Relaxed point defects in SrCa3Se4 (P63mc)

Each is one defect in a periodic cell, named by the atoms that it adds and removes. Nearby atoms may have rearranged, and its site needn't be the most stable one. Unless it was free, the lattice is the bulk crystal's, which may come from another functional.

Ca in place of one Se atom (Ca43Se55Sr14, charge +2), loosely relaxed in r2SCAN+rVV10:
112
Lattice="-8.4294 -7.3001 0 -10.5367 3.65 0 -2.1073 3.65 -28.0904" pbc="T T T"
Se -12.636 -0.007 -28.075
Se -10.54 3.617 -28.078
Sr -14.778 -1.238 -26.314
Sr -16.866 2.419 -26.346
Sr -4.189 2.427 -26.326
Sr -10.524 6.07 -26.297
Sr -10.539 -1.221 -26.24
Sr -12.638 2.415 -26.232
Sr -8.441 2.414 -26.24
Se -12.667 -2.47 -24.388
Se -8.422 -2.476 -24.383
Se -14.838 1.236 -24.398
Se -6.248 1.223 -24.42
Se -8.414 4.849 -24.354
Se -12.635 4.89 -24.357
Se -10.537 1.127 -24.057
Ca -12.977 -0.118 -22.824
Ca -8.097 -0.125 -22.826
Ca -10.558 -3.607 -22.691
Ca -16.902 -0.032 -22.696
Ca -6.296 3.617 -22.715
Ca -14.718 3.682 -22.717
Ca -10.533 3.791 -22.731
Se -14.833 -1.285 -20.893
Se -6.225 -1.251 -20.893
Se -19 -1.183 -20.893
Ca -10.534 0.733 -20.886
Se -12.697 2.412 -20.891
Se -8.35 2.388 -20.892
Se -4.207 2.441 -20.897
Ca -10.558 -3.611 -19.104
Ca -16.9 -0.031 -19.096
Ca -6.293 3.619 -19.077
Ca -14.722 3.684 -19.074
Ca -10.532 3.791 -19.045
Ca -12.978 -0.117 -18.95
Ca -8.095 -0.123 -18.949
Se -10.536 1.124 -17.721
Se -12.665 -2.474 -17.394
Se -8.423 -2.481 -17.4
Se -16.839 -2.449 -17.424
Se -14.84 1.24 -17.38
Se -6.246 1.23 -17.359
Se -12.639 4.888 -17.423
Ca -18.957 -1.231 -15.661
Ca -10.539 -1.23 -15.717
Ca -12.651 2.427 -15.711
Ca -8.425 2.425 -15.705
Ca -14.777 -1.237 -15.638
Ca -6.328 -1.233 -15.614
Ca -4.19 2.429 -15.631
Se -12.633 -0.003 -14.079
Se -8.455 0.004 -14.066
Se -10.537 3.615 -14.079
Se -10.522 -3.646 -14.037
Se -16.864 -0.017 -14.012
Se -4.197 -0.018 -14.031
Se -6.334 3.632 -14.035
Sr -16.867 -2.456 -12.128
Sr -12.645 -2.44 -12.141
Sr -8.432 -2.435 -12.126
Sr -14.741 1.203 -12.13
Sr -10.544 1.208 -12.139
Sr -6.324 1.204 -12.136
Sr -2.096 1.206 -12.136
Se -8.428 -4.876 -10.295
Se -14.75 -1.23 -10.298
Se -10.54 -1.224 -10.296
Se -6.318 -1.226 -10.296
Se -12.642 2.424 -10.295
Se -8.431 2.416 -10.295
Se -4.213 2.423 -10.303
Ca -14.75 -3.662 -8.602
Ca -10.538 -3.661 -8.603
Ca -6.32 -3.661 -8.602
Ca -12.645 -0.01 -8.6
Ca -8.429 -0.011 -8.6
Ca -4.213 -0.007 -8.602
Ca -10.536 3.639 -8.601
Se -16.859 -2.446 -6.845
Se -12.644 -2.444 -6.845
Se -8.429 -2.445 -6.848
Se -14.751 1.207 -6.846
Se -10.536 1.206 -6.845
Se -6.32 1.206 -6.844
Se -2.106 1.206 -6.845
Ca -14.75 -3.66 -5.089
Ca -10.537 -3.66 -5.092
Ca -6.322 -3.662 -5.091
Ca -12.643 -0.008 -5.089
Ca -8.43 -0.012 -5.091
Ca -4.212 -0.013 -5.089
Ca -10.538 3.638 -5.088
Se -12.641 -4.88 -3.388
Se -8.435 -4.875 -3.391
Se -14.749 -1.225 -3.388
Se -10.535 -1.227 -3.392
Se -6.324 -1.232 -3.391
Se -12.643 2.423 -3.383
Se -8.429 2.42 -3.39
Ca -10.538 -6.093 -1.729
Ca -16.863 -2.436 -1.745
Ca -12.634 -2.447 -1.739
Ca -8.437 -2.444 -1.732
Ca -4.215 -2.446 -1.733
Ca -10.53 1.205 -1.734
Ca -6.326 1.194 -1.739
Se -14.756 -3.667 -0.045
Se -18.949 -3.64 -0.017
Se -6.348 -3.647 -0.002
Se -12.617 -0.024 -0.018
Se -4.233 -0.028 -0.013

Ca in place of one Se atom (Ca43Se55Sr14, charge +4), loosely relaxed in r2SCAN+rVV10:
112
Lattice="-8.4294 -7.3001 0 -10.5367 3.65 0 -2.1073 3.65 -28.0904" pbc="T T T"
Se -12.638 -0.029 -28.081
Se -10.541 3.618 -28.072
Sr -14.78 -1.242 -26.356
Sr -16.897 2.441 -26.42
Sr -4.166 2.444 -26.401
Sr -10.537 -1.225 -26.279
Sr -12.674 2.394 -26.343
Sr -8.412 2.437 -26.314
Sr -10.507 6.074 -26.341
Se -6.183 1.281 -24.468
Se -14.921 1.276 -24.446
Se -12.612 4.77 -24.408
Se -8.469 -2.465 -24.313
Se -12.62 -2.447 -24.326
Se -8.408 4.84 -24.342
Se -10.54 0.999 -23.871
Ca -13.103 -0.02 -22.913
Ca -7.979 -0.03 -22.923
Ca -10.558 -3.861 -22.828
Ca -16.931 -0.039 -22.714
Ca -6.269 3.641 -22.74
Ca -14.729 3.669 -22.748
Ca -10.5 3.762 -22.749
Se -14.764 -1.264 -20.892
Se -6.316 -1.25 -20.893
Se -19.03 -1.193 -20.891
Ca -10.529 0.786 -20.896
Se -12.731 2.365 -20.893
Se -8.321 2.357 -20.891
Se -4.165 2.449 -20.896
Ca -16.931 -0.036 -19.078
Ca -6.266 3.642 -19.05
Ca -10.56 -3.863 -18.956
Ca -14.732 3.672 -19.04
Ca -10.499 3.755 -19.025
Ca -13.105 -0.021 -18.865
Ca -7.976 -0.034 -18.856
Se -10.536 0.976 -17.933
Se -12.623 -2.451 -17.457
Se -8.467 -2.474 -17.467
Se -16.832 -2.456 -17.437
Se -12.616 4.77 -17.372
Se -14.923 1.28 -17.336
Se -6.183 1.285 -17.312
Ca -10.539 -1.245 -15.691
Ca -18.937 -1.233 -15.61
Ca -14.787 -1.238 -15.594
Ca -12.712 2.424 -15.592
Ca -4.17 2.447 -15.558
Ca -8.371 2.466 -15.619
Ca -6.354 -1.214 -15.535
Se -12.634 -0.016 -14.091
Se -8.478 0.025 -14.078
Se -10.537 3.605 -14.091
Se -14.742 -3.649 -14.017
Se -10.502 -3.638 -14.042
Se -16.866 -0.01 -14.012
Se -4.217 -0.002 -14
Sr -16.868 -2.444 -12.088
Sr -12.631 -2.436 -12.094
Sr -8.429 -2.426 -12.088
Sr -14.747 1.204 -12.086
Sr -10.551 1.212 -12.101
Sr -6.33 1.215 -12.085
Sr -2.095 1.214 -12.094
Se -8.428 -4.868 -10.29
Se -14.748 -1.228 -10.294
Se -10.536 -1.216 -10.291
Se -6.319 -1.22 -10.291
Se -12.645 2.43 -10.294
Se -8.437 2.425 -10.292
Se -4.212 2.428 -10.297
Ca -14.75 -3.657 -8.587
Ca -10.539 -3.654 -8.588
Ca -6.319 -3.655 -8.587
Ca -12.643 -0.003 -8.587
Ca -8.43 -0.004 -8.586
Ca -4.212 -0.002 -8.587
Ca -10.539 3.644 -8.588
Se -16.86 -2.442 -6.845
Se -12.644 -2.437 -6.844
Se -8.43 -2.439 -6.847
Se -14.749 1.212 -6.846
Se -10.538 1.211 -6.843
Se -6.321 1.21 -6.844
Se -2.106 1.211 -6.845
Ca -14.749 -3.656 -5.101
Ca -10.537 -3.655 -5.104
Ca -6.322 -3.655 -5.106
Ca -12.643 -0.003 -5.101
Ca -8.431 -0.005 -5.103
Ca -4.213 -0.007 -5.102
Ca -10.538 3.643 -5.101
Se -12.639 -4.878 -3.389
Se -8.431 -4.869 -3.395
Se -14.752 -1.219 -3.391
Se -10.537 -1.221 -3.391
Se -6.329 -1.225 -3.393
Se -12.642 2.427 -3.386
Se -8.428 2.427 -3.391
Ca -10.528 -6.092 -1.774
Ca -16.859 -2.43 -1.783
Ca -12.64 -2.446 -1.782
Ca -8.443 -2.44 -1.77
Ca -4.221 -2.437 -1.779
Ca -10.527 1.214 -1.775
Ca -6.327 1.204 -1.778
Se -14.752 -3.663 -0.045
Se -18.925 -3.628 -0.02
Se -6.371 -3.629 -0.005
Se -12.631 -0.015 -0.041
Se -4.224 -0.017 -0.025

Ca in place of one Se atom (Ca43Se55Sr14, charge +3, atomic moments summing to 0.2 μB), relaxed in r2SCAN+rVV10:
112
Lattice="-8.4294 -7.3001 0 -10.5367 3.65 0 -2.1073 3.65 -28.0904" pbc="T T T"
Se -12.634 -0.016 -28.076
Se -10.54 3.617 -28.071
Sr -16.879 2.427 -26.378
Sr -4.179 2.437 -26.361
Sr -14.776 -1.239 -26.337
Sr -10.538 -1.223 -26.261
Sr -12.65 2.407 -26.282
Sr -8.433 2.424 -26.274
Sr -10.517 6.073 -26.321
Se -12.646 -2.457 -24.36
Se -8.443 -2.469 -24.35
Se -14.868 1.255 -24.417
Se -6.222 1.251 -24.44
Se -12.629 4.844 -24.377
Se -8.409 4.849 -24.347
Se -10.537 1.087 -23.974
Ca -13.026 -0.07 -22.869
Ca -8.05 -0.076 -22.875
Ca -10.56 -3.727 -22.758
Ca -16.908 -0.029 -22.707
Ca -6.282 3.631 -22.724
Ca -14.728 3.679 -22.729
Ca -10.52 3.793 -22.741
Se -14.799 -1.268 -20.894
Se -19.012 -1.176 -20.892
Se -6.272 -1.245 -20.894
Ca -10.533 0.788 -20.89
Se -12.721 2.393 -20.891
Se -8.333 2.377 -20.892
Se -4.185 2.449 -20.895
Ca -16.907 -0.028 -19.086
Ca -6.281 3.633 -19.065
Ca -14.732 3.68 -19.058
Ca -10.56 -3.733 -19.03
Ca -10.519 3.791 -19.032
Ca -13.03 -0.068 -18.912
Ca -8.049 -0.077 -18.907
Se -10.537 1.078 -17.812
Se -12.645 -2.459 -17.424
Se -8.443 -2.475 -17.435
Se -16.834 -2.447 -17.43
Se -14.87 1.257 -17.365
Se -12.633 4.842 -17.403
Se -6.223 1.254 -17.343
Ca -10.538 -1.237 -15.701
Ca -12.673 2.422 -15.665
Ca -8.408 2.439 -15.673
Ca -18.949 -1.228 -15.635
Ca -14.778 -1.237 -15.616
Ca -6.339 -1.226 -15.586
Ca -4.183 2.437 -15.601
Se -12.631 -0.008 -14.085
Se -8.462 0.01 -14.074
Se -10.537 3.609 -14.088
Se -10.516 -3.644 -14.04
Se -16.864 -0.015 -14.015
Se -4.205 -0.014 -14.025
Se -6.327 3.637 -14.034
Sr -16.868 -2.455 -12.11
Sr -12.64 -2.442 -12.119
Sr -8.432 -2.435 -12.107
Sr -14.742 1.202 -12.109
Sr -10.545 1.207 -12.122
Sr -6.327 1.205 -12.113
Sr -2.097 1.206 -12.117
Se -8.428 -4.876 -10.293
Se -14.75 -1.234 -10.298
Se -10.539 -1.224 -10.294
Se -6.319 -1.227 -10.295
Se -12.641 2.423 -10.294
Se -8.434 2.415 -10.294
Se -4.213 2.421 -10.301
Ca -14.75 -3.665 -8.596
Ca -10.539 -3.662 -8.596
Ca -6.319 -3.663 -8.596
Ca -12.645 -0.011 -8.594
Ca -8.429 -0.013 -8.593
Ca -4.213 -0.009 -8.595
Ca -10.537 3.638 -8.594
Se -16.859 -2.448 -6.845
Se -12.645 -2.446 -6.844
Se -8.429 -2.448 -6.848
Se -14.751 1.205 -6.846
Se -10.537 1.205 -6.844
Se -6.32 1.204 -6.843
Se -2.107 1.204 -6.845
Ca -14.751 -3.661 -5.094
Ca -10.538 -3.663 -5.097
Ca -6.322 -3.664 -5.097
Ca -12.644 -0.01 -5.095
Ca -8.43 -0.013 -5.097
Ca -4.211 -0.014 -5.093
Ca -10.538 3.637 -5.093
Se -12.642 -4.882 -3.386
Se -8.433 -4.875 -3.39
Se -14.749 -1.226 -3.386
Se -10.536 -1.228 -3.39
Se -6.325 -1.233 -3.39
Se -12.642 2.42 -3.381
Se -8.429 2.42 -3.388
Ca -16.861 -2.436 -1.76
Ca -12.635 -2.449 -1.756
Ca -4.218 -2.445 -1.752
Ca -10.528 1.205 -1.75
Ca -6.327 1.195 -1.754
Ca -10.536 -6.094 -1.749
Ca -8.438 -2.443 -1.748
Se -14.754 -3.666 -0.042
Se -18.941 -3.635 -0.017
Se -6.356 -3.641 0
Se -12.621 -0.021 -0.022
Se -4.231 -0.026 -0.014

Ca in place of one Se atom (Ca43Se55Sr14, charge +1, atomic moments summing to 0.4 μB), relaxed in r2SCAN+rVV10:
112
Lattice="-8.4294 -7.3001 0 -10.5367 3.65 0 -2.1073 3.65 -28.0904" pbc="T T T"
Se -12.635 -0.003 -28.072
Se -8.449 -0.003 -28.085
Se -10.538 3.614 -28.072
Sr -14.766 -1.231 -26.28
Sr -16.864 2.424 -26.308
Sr -4.19 2.427 -26.293
Sr -10.533 6.07 -26.277
Sr -10.543 -1.219 -26.209
Sr -12.633 2.409 -26.195
Sr -8.442 2.4 -26.207
Se -12.674 -2.47 -24.387
Se -8.414 -2.475 -24.39
Se -14.835 1.238 -24.398
Se -6.243 1.22 -24.414
Se -12.633 4.895 -24.365
Se -8.422 4.853 -24.37
Se -10.535 1.135 -24.086
Ca -8.091 -0.134 -22.763
Ca -10.556 -3.587 -22.677
Ca -12.987 -0.126 -22.75
Ca -16.896 -0.026 -22.687
Ca -6.311 3.613 -22.705
Ca -14.704 3.681 -22.702
Ca -10.538 3.791 -22.712
Se -14.917 -1.318 -20.894
Se -19.01 -1.167 -20.892
Ca -10.531 0.714 -20.89
Se -16.682 2.375 -20.893
Se -8.369 2.432 -20.892
Se -12.674 2.47 -20.893
Se -4.217 2.454 -20.896
Ca -10.558 -3.586 -19.114
Ca -16.896 -0.024 -19.103
Ca -6.308 3.615 -19.088
Ca -14.705 3.685 -19.091
Ca -10.537 3.79 -19.069
Ca -12.99 -0.121 -19.029
Ca -8.089 -0.133 -19.014
Se -10.535 1.133 -17.693
Se -12.671 -2.469 -17.397
Se -8.418 -2.478 -17.393
Se -16.847 -2.447 -17.411
Se -14.835 1.242 -17.382
Se -6.245 1.226 -17.367
Se -12.634 4.891 -17.419
Ca -10.542 -1.224 -15.751
Ca -12.64 2.416 -15.754
Ca -18.962 -1.231 -15.689
Ca -14.768 -1.229 -15.681
Ca -6.328 -1.227 -15.655
Ca -8.434 2.408 -15.744
Ca -4.188 2.43 -15.672
Se -12.633 -0.001 -14.076
Se -8.45 -0.002 -14.065
Se -10.538 3.614 -14.078
Se -10.526 -3.646 -14.041
Se -16.861 -0.016 -14.024
Se -4.196 -0.02 -14.043
Se -6.334 3.631 -14.047
Sr -16.864 -2.455 -12.152
Sr -12.645 -2.44 -12.163
Sr -8.432 -2.439 -12.15
Sr -14.743 1.203 -12.152
Sr -10.539 1.203 -12.16
Sr -6.322 1.201 -12.158
Sr -2.101 1.205 -12.159
Se -8.429 -4.878 -10.301
Se -14.75 -1.232 -10.302
Se -10.539 -1.226 -10.3
Se -6.32 -1.23 -10.302
Se -12.638 2.422 -10.301
Se -8.432 2.415 -10.3
Se -4.213 2.424 -10.307
Ca -14.751 -3.665 -8.611
Ca -10.538 -3.662 -8.61
Ca -6.321 -3.664 -8.61
Ca -12.644 -0.012 -8.608
Ca -8.428 -0.014 -8.608
Ca -4.213 -0.01 -8.613
Ca -10.535 3.639 -8.607
Se -16.856 -2.447 -6.845
Se -12.646 -2.446 -6.846
Se -8.429 -2.447 -6.848
Se -14.751 1.205 -6.846
Se -10.537 1.204 -6.845
Se -6.32 1.204 -6.846
Se -2.109 1.204 -6.846
Ca -14.75 -3.663 -5.08
Ca -10.538 -3.662 -5.085
Ca -6.323 -3.663 -5.083
Ca -12.643 -0.011 -5.079
Ca -8.429 -0.012 -5.083
Ca -4.214 -0.013 -5.08
Ca -10.537 3.637 -5.081
Se -12.641 -4.88 -3.381
Se -8.435 -4.877 -3.386
Se -14.752 -1.228 -3.382
Se -10.532 -1.23 -3.384
Se -6.324 -1.234 -3.385
Se -12.642 2.424 -3.378
Se -8.429 2.419 -3.383
Ca -10.539 -6.091 -1.699
Ca -16.864 -2.44 -1.715
Ca -12.635 -2.446 -1.712
Ca -8.433 -2.448 -1.705
Ca -4.214 -2.447 -1.705
Ca -10.53 1.203 -1.705
Ca -6.325 1.193 -1.711
Se -14.752 -3.667 -0.032
Se -18.956 -3.643 -0.011
Se -12.618 -0.024 -0.007
Se -4.233 -0.027 -0.002

Se in place of one Ca atom (Ca95Se129Sr32, charge +2), relaxed in r2SCAN+rVV10:
256
Lattice="16.8587 0 0 8.4294 14.6001 0 0 0 28.0904" pbc="T T T"
Se 16.857 0 0.015
Se 6.32 3.651 0.003
Se 10.534 3.651 0.002
Se 14.751 3.653 0.015
Se 18.962 3.653 0.014
Se 8.427 7.3 0.002
Se 12.646 7.302 0.016
Se 16.857 7.298 0.02
Se 21.068 7.302 0.016
Se 10.538 10.951 0.015
Se 14.748 10.951 0.02
Se 18.966 10.951 0.02
Se 23.176 10.951 0.014
Se 12.643 14.598 0.014
Se 16.857 14.596 0.016
Se 21.07 14.598 0.014
Sr 4.218 2.437 1.854
Sr 8.428 2.437 1.855
Sr 12.637 2.437 1.854
Sr 16.857 2.434 1.862
Sr 6.323 6.083 1.856
Sr 10.532 6.082 1.855
Sr 14.751 6.084 1.877
Sr 18.963 6.084 1.877
Sr 8.428 9.727 1.854
Sr 12.643 9.734 1.877
Sr 16.857 9.734 1.875
Sr 21.071 9.734 1.877
Sr 10.536 13.384 1.862
Sr 14.75 13.383 1.877
Sr 18.965 13.383 1.877
Sr 23.178 13.383 1.862
Se 2.107 1.218 3.772
Se 6.327 1.228 3.754
Se 10.529 1.228 3.754
Se 14.748 1.218 3.771
Se 16.857 4.829 3.807
Se 4.226 4.867 3.754
Se 8.428 4.867 3.754
Se 12.629 4.867 3.754
Se 6.327 8.507 3.755
Se 10.529 8.506 3.754
Se 14.748 8.516 3.766
Se 18.965 8.516 3.766
Se 8.428 12.165 3.771
Se 12.61 12.186 3.807
Se 16.857 12.168 3.766
Se 21.104 12.185 3.806
Ca 8.428 0.004 5.428
Ca 16.856 0 5.371
Ca 4.254 0.06 5.411
Ca 12.603 0.057 5.413
Ca 2.177 3.656 5.412
Ca 6.335 3.659 5.435
Ca 10.52 3.659 5.435
Ca 14.678 3.656 5.412
Ca 4.216 7.299 5.428
Ca 8.428 7.284 5.435
Ca 12.639 7.299 5.428
Ca 16.857 7.301 5.434
Ca 6.351 10.889 5.413
Ca 10.505 10.886 5.412
Ca 14.75 10.95 5.434
Ca 18.964 10.95 5.434
Se 4.212 2.433 7.22
Se 8.428 2.428 7.214
Se 12.644 2.433 7.22
Se 6.315 6.087 7.214
Se 10.541 6.087 7.214
Se 14.759 6.056 7.207
Se 18.955 6.057 7.207
Se 8.428 9.736 7.221
Se 16.857 9.734 7.213
Se 12.623 9.755 7.207
Se 21.09 9.755 7.207
Se 14.722 13.389 7.207
Se 18.992 13.389 7.207
Se 16.859 2.264 7.348
Se 10.389 13.471 7.349
Se 23.322 13.467 7.346
Se 0.003 0.002 8.84
Ca 4.257 0.007 8.994
Ca 8.428 0.003 8.983
Ca 12.6 0.006 8.994
Ca 2.134 3.685 8.994
Ca 6.334 3.658 8.98
Ca 10.521 3.658 8.98
Ca 14.722 3.681 8.995
Ca 4.216 7.299 8.983
Ca 8.428 7.284 8.981
Ca 12.64 7.299 8.983
Ca 16.857 7.303 8.984
Ca 6.305 10.911 8.994
Ca 10.549 10.911 8.995
Ca 14.752 10.948 8.984
Ca 18.962 10.948 8.984
Se 1.949 1.126 10.51
Se 14.901 1.126 10.517
Se 8.426 12.344 10.517
Se 6.31 1.225 10.674
Se 10.545 1.225 10.674
Se 4.215 4.854 10.674
Se 8.428 4.867 10.679
Se 12.64 4.854 10.675
Se 16.857 4.858 10.661
Se 6.333 8.521 10.674
Se 10.523 8.521 10.675
Se 14.745 8.514 10.662
Se 18.969 8.514 10.662
Se 12.635 12.171 10.661
Se 16.857 12.172 10.662
Se 21.078 12.17 10.662
Ca 8.428 2.435 12.385
Ca 16.855 2.435 12.372
Ca 4.252 2.456 12.401
Ca 12.607 2.454 12.398
Ca 6.322 6.083 12.385
Ca 10.533 6.082 12.386
Ca 14.751 6.09 12.377
Ca 18.962 6.09 12.377
Ca 8.428 9.693 12.398
Ca 12.649 9.731 12.377
Ca 16.857 9.733 12.375
Ca 21.065 9.731 12.377
Ca 10.537 13.381 12.372
Ca 14.755 13.378 12.377
Ca 18.959 13.378 12.377
Ca 23.176 13.382 12.372
Se 4.2 0.011 14.022
Se 8.427 0.001 14.05
Se 12.655 0.011 14.024
Se 16.857 0 14.031
Se 2.108 3.633 14.022
Se 14.746 3.634 14.023
Se 4.214 7.299 14.05
Se 16.857 7.297 14.049
Se 6.336 10.955 14.024
Se 10.519 10.955 14.023
Se 14.747 10.951 14.049
Se 18.966 10.951 14.049
Se 6.324 3.652 14.057
Se 10.531 3.652 14.057
Se 8.427 7.296 14.057
Se 12.641 7.299 14.05
Sr 2.101 1.214 15.938
Sr 6.32 1.213 15.941
Sr 10.535 1.213 15.941
Sr 14.753 1.214 15.939
Sr 4.21 4.868 15.941
Sr 12.645 4.868 15.941
Sr 16.856 4.863 15.931
Sr 6.317 8.518 15.941
Sr 10.537 8.518 15.941
Sr 14.75 8.517 15.939
Sr 18.964 8.517 15.939
Sr 8.427 12.171 15.939
Sr 12.639 12.168 15.931
Sr 16.857 12.166 15.939
Sr 21.074 12.168 15.931
Sr 8.428 4.867 15.95
Se 4.211 2.432 17.792
Se 8.427 2.433 17.795
Se 12.643 2.433 17.793
Se 16.857 2.435 17.793
Se 6.32 6.083 17.795
Se 10.535 6.084 17.795
Se 14.753 6.08 17.793
Se 18.96 6.08 17.793
Se 8.427 9.734 17.793
Se 12.641 9.738 17.793
Se 16.857 9.733 17.798
Se 21.072 9.738 17.794
Se 10.537 13.382 17.793
Se 14.745 13.382 17.793
Se 18.969 13.382 17.794
Se 23.177 13.382 17.793
Ca -0.002 0 19.487
Ca 4.213 0.001 19.489
Ca 8.428 0 19.486
Ca 12.642 0.001 19.489
Ca 2.106 3.649 19.489
Ca 6.319 3.649 19.488
Ca 10.536 3.65 19.488
Ca 14.749 3.65 19.489
Ca 8.427 7.301 19.488
Ca 12.642 7.3 19.486
Ca 16.857 7.3 19.488
Ca 21.072 7.3 19.486
Ca 6.321 10.95 19.489
Ca 10.534 10.95 19.489
Ca 14.75 10.95 19.489
Ca 18.964 10.95 19.489
Se 6.321 1.215 21.249
Se 10.534 1.215 21.25
Se 4.212 4.868 21.249
Se 8.427 4.867 21.25
Se 12.643 4.868 21.249
Se 6.318 8.517 21.25
Se 10.536 8.517 21.249
Se 14.748 8.516 21.249
Se 18.965 8.516 21.249
Se 16.857 12.167 21.249
Se 2.104 1.215 21.25
Se 14.751 1.216 21.25
Se 16.857 4.867 21.251
Se 8.427 12.168 21.25
Se 12.643 12.166 21.251
Se 21.071 12.166 21.251
Ca 4.213 0 23.021
Ca 12.642 0.001 23.021
Ca 16.857 0 23.022
Ca 6.319 3.649 23.019
Ca 10.537 3.649 23.019
Ca 2.106 3.65 23.021
Ca 14.749 3.65 23.021
Ca 8.428 7.302 23.019
Ca 12.644 7.301 23.02
Ca 16.857 7.302 23.021
Ca 21.07 7.301 23.02
Ca 6.321 10.95 23.021
Ca 10.535 10.95 23.021
Ca 14.752 10.949 23.021
Ca 18.963 10.949 23.021
Ca 16.857 14.599 23.02
Se 4.212 2.433 24.717
Se 8.428 2.431 24.711
Se 12.643 2.433 24.716
Se 16.857 2.435 24.717
Se 6.318 6.084 24.711
Se 10.537 6.085 24.711
Se 14.751 6.085 24.716
Se 18.963 6.085 24.716
Se 8.427 9.734 24.716
Se 12.644 9.734 24.716
Se 16.857 9.733 24.722
Se 21.07 9.734 24.716
Se 10.536 13.383 24.717
Se 14.75 13.382 24.716
Se 18.964 13.381 24.716
Se 23.178 13.383 24.717
Ca 2.106 1.217 26.402
Ca 6.323 1.214 26.401
Ca 10.533 1.214 26.401
Ca 14.749 1.217 26.402
Ca 4.212 4.87 26.401
Ca 8.428 4.867 26.392
Ca 12.643 4.87 26.401
Ca 16.857 4.869 26.403
Ca 6.317 8.516 26.401
Ca 10.538 8.516 26.401
Ca 14.749 8.517 26.408
Ca 18.965 8.516 26.408
Ca 8.428 12.166 26.402
Ca 12.645 12.166 26.403
Ca 16.857 12.168 26.408
Ca 21.07 12.166 26.403
